Relaxed structures: R-3m RbSmS2(10-14) on P4mm BaTiO3(210)

1 cell of RbSmS2(10-14) on 1 of BaTiO3(210), with [1-210] along [001]; the film is strained by −1.3% and −2.4% in the plane and +1.1% along its normal. The learned potential PET-MAD placed the film on the substrate, for up to three pairs of terminations. DFT then relaxed up to 6 Å on each side of the interface, with the rest of the substrate held and the rest of the film rigid, and the same atoms of each slab alone.

The interface (11 Ba, 33 O, 6 Rb, 12 S, 6 Sm and 11 Ti atoms), relaxed in r2SCAN+rVV10:
79
Lattice="4.0379 0 0 0 8.891 0 0 0 50.4" pbc="T T F"
O 1.963 1.147 7.106
Ba 4.011 5.435 7.239
O 3.969 2.899 7.895
O 1.975 7.042 7.96
Ti 2.055 2.573 8.083
Ba 0.012 0.02 8.538
O 1.955 4.552 8.694
O 1.974 1.81 9.745
Ti 2.047 6.312 9.67
O 3.962 6.265 9.702
Ba 0.009 3.605 10.64
O 1.954 8.04 10.588
Ti 2.115 0.859 11.506
O 3.939 0.886 11.468
O 1.971 5.321 11.507
O 1.974 2.667 12.377
Ba 0.013 7.113 12.377
O 1.974 0 13.266
Ti 2.087 4.446 13.266
O 3.953 4.446 13.266
Ba 0.013 1.778 14.155
O 1.974 6.224 14.155
O 1.974 3.556 15.044
Ti 2.087 8.002 15.044
O 3.953 8.002 15.044
O 1.974 0.889 15.933
Ba 0.013 5.335 15.933
Ti 2.087 2.667 16.823
O 3.953 2.667 16.823
O 1.974 7.113 16.823
Ba 0.013 0 17.712
O 1.974 4.446 17.712
O 1.974 1.778 18.601
Ti 2.087 6.224 18.601
O 3.953 6.224 18.601
Ba 0.013 3.556 19.49
O 1.974 8.002 19.49
Ti 2.087 0.889 20.379
O 3.953 0.889 20.379
O 1.974 5.335 20.379
O 1.964 2.714 21.309
Ba 0.01 7.168 21.294
O 1.964 0.067 22.077
Ti 2.093 4.503 22.093
O 3.94 4.43 22.224
Ba 4.033 1.717 23.014
O 1.958 6.173 23.02
O 3.954 7.987 23.867
Ti 2.077 7.925 24.046
O 1.982 3.548 24.188
O 1.98 0.919 24.815
Ba 4.032 5.367 24.906
Ti 2.006 2.461 25.636
O 1.977 7.094 25.562
O 3.994 2.659 25.975
Rb 4.003 7.782 27.433
S 1.987 4.816 27.604
S 1.985 1.235 28.274
Sm 4.007 3.124 28.28
S 4.003 3.1 31.039
Rb 1.985 5.696 30.972
Sm 1.985 1.146 31.134
S 4.003 8.165 31.275
S 1.985 1.097 33.955
Rb 4.003 3.722 34.154
Sm 4.003 8.169 34.15
S 1.983 6.347 34.355
S 4.004 8.11 37.024
Rb 1.984 1.844 37.223
Sm 1.984 6.291 37.22
S 4.002 4.47 37.424
S 1.985 6.325 40.013
Sm 4.003 4.498 40.217
Rb 4.006 8.863 40.231
S 1.983 2.59 40.333
Sm 1.983 2.496 42.972
S 4.005 4.406 42.975
S 4.004 0.776 43.413
Rb 1.989 7.009 43.46

The strained slab of R-3m RbSmS2(10-14) alone (6 Rb, 12 S and 6 Sm atoms), relaxed in r2SCAN+rVV10:
24
Lattice="4.0379 0 0 0 8.891 0 0 0 28.8" pbc="T T F"
Rb 4.003 7.614 6.526
S 1.984 5.017 6.578
S 1.984 1.282 6.996
Sm 4.003 3.236 7
S 4.002 3.149 9.694
Sm 1.983 1.187 9.806
Rb 1.984 5.716 9.819
S 4.002 8.207 10.004
S 1.984 1.195 12.666
Rb 4.002 3.82 12.865
Sm 4.001 8.267 12.862
S 1.982 6.446 13.066
S 4.003 8.209 15.736
Rb 1.983 1.942 15.935
Sm 1.982 6.39 15.932
S 4.001 4.568 16.136
S 1.984 6.423 18.724
Rb 4.005 0.07 18.942
Sm 4.002 4.596 18.929
S 1.982 2.688 19.044
Sm 1.982 2.594 21.683
S 4.004 4.504 21.686
S 4.003 0.874 22.124
Rb 1.988 7.107 22.171

The interface (11 Ba, 33 O, 6 Rb, 12 S, 6 Sm and 11 Ti atoms), relaxed in r2SCAN+rVV10:
79
Lattice="4.0379 0 0 0 8.891 0 0 0 50.4" pbc="T T F"
O 3.878 2.6 6.836
Ti 2.057 2.871 7.268
O 1.995 7.292 7.279
Ba 4.03 8.812 7.916
O 1.975 4.438 8.014
O 1.952 1.781 8.669
Ti 2.083 6.333 8.724
O 3.945 6.262 8.95
O 1.95 8.058 9.827
Ba 0.004 3.646 9.857
O 3.93 0.906 10.62
Ti 2.094 0.82 10.757
O 1.968 5.273 10.77
O 1.96 2.625 11.543
Ba 0.011 7.054 11.538
O 1.974 0 12.471
Ti 2.087 4.446 12.471
O 3.953 4.446 12.471
Ba 0.013 1.778 13.36
O 1.974 6.224 13.36
O 1.974 3.556 14.249
Ti 2.087 8.002 14.249
O 3.953 8.002 14.249
O 1.974 0.889 15.138
Ba 0.013 5.335 15.138
Ti 2.087 2.667 16.027
O 3.953 2.667 16.027
O 1.974 7.113 16.027
Ba 0.013 0 16.916
O 1.974 4.446 16.916
O 1.974 1.778 17.805
Ti 2.087 6.224 17.805
O 3.953 6.224 17.805
Ba 0.013 3.556 18.694
O 1.974 8.002 18.694
Ti 2.087 0.889 19.583
O 3.953 0.889 19.583
O 1.974 5.335 19.583
O 1.972 2.689 20.477
Ba 0.012 7.13 20.494
O 1.972 0.041 21.34
Ti 2.12 4.476 21.331
O 3.934 4.452 21.374
Ba 0.013 1.727 22.186
O 1.954 6.207 22.26
O 1.961 3.575 23.139
O 3.954 7.983 23.15
Ti 2.054 7.867 23.182
O 1.936 0.816 24.199
Ba 0.008 5.318 24.513
Ti 2.091 2.664 24.693
O 3.942 2.497 24.811
O 1.973 7.175 24.872
Ba 4.003 8.809 25.689
O 1.925 3.986 25.947
S 3.972 6.099 27.945
Sm 1.949 4.171 28.149
S 3.968 2.127 28.464
Rb 1.956 8.482 28.683
S 1.949 4.172 31.11
Sm 3.968 2.288 31.347
Rb 3.969 6.677 31.384
S 1.949 0.362 31.628
S 3.968 2.223 34.226
Sm 1.948 0.404 34.422
Rb 1.949 4.848 34.425
S 3.967 7.473 34.626
S 1.95 0.345 37.296
Rb 3.968 2.97 37.495
Sm 3.967 7.417 37.492
S 1.948 5.595 37.696
S 3.969 7.451 40.284
Rb 1.952 1.097 40.502
Sm 1.949 5.624 40.489
S 3.967 3.715 40.604
Sm 3.966 3.622 43.243
S 1.951 5.531 43.246
S 1.95 1.902 43.684
Rb 3.973 8.135 43.731
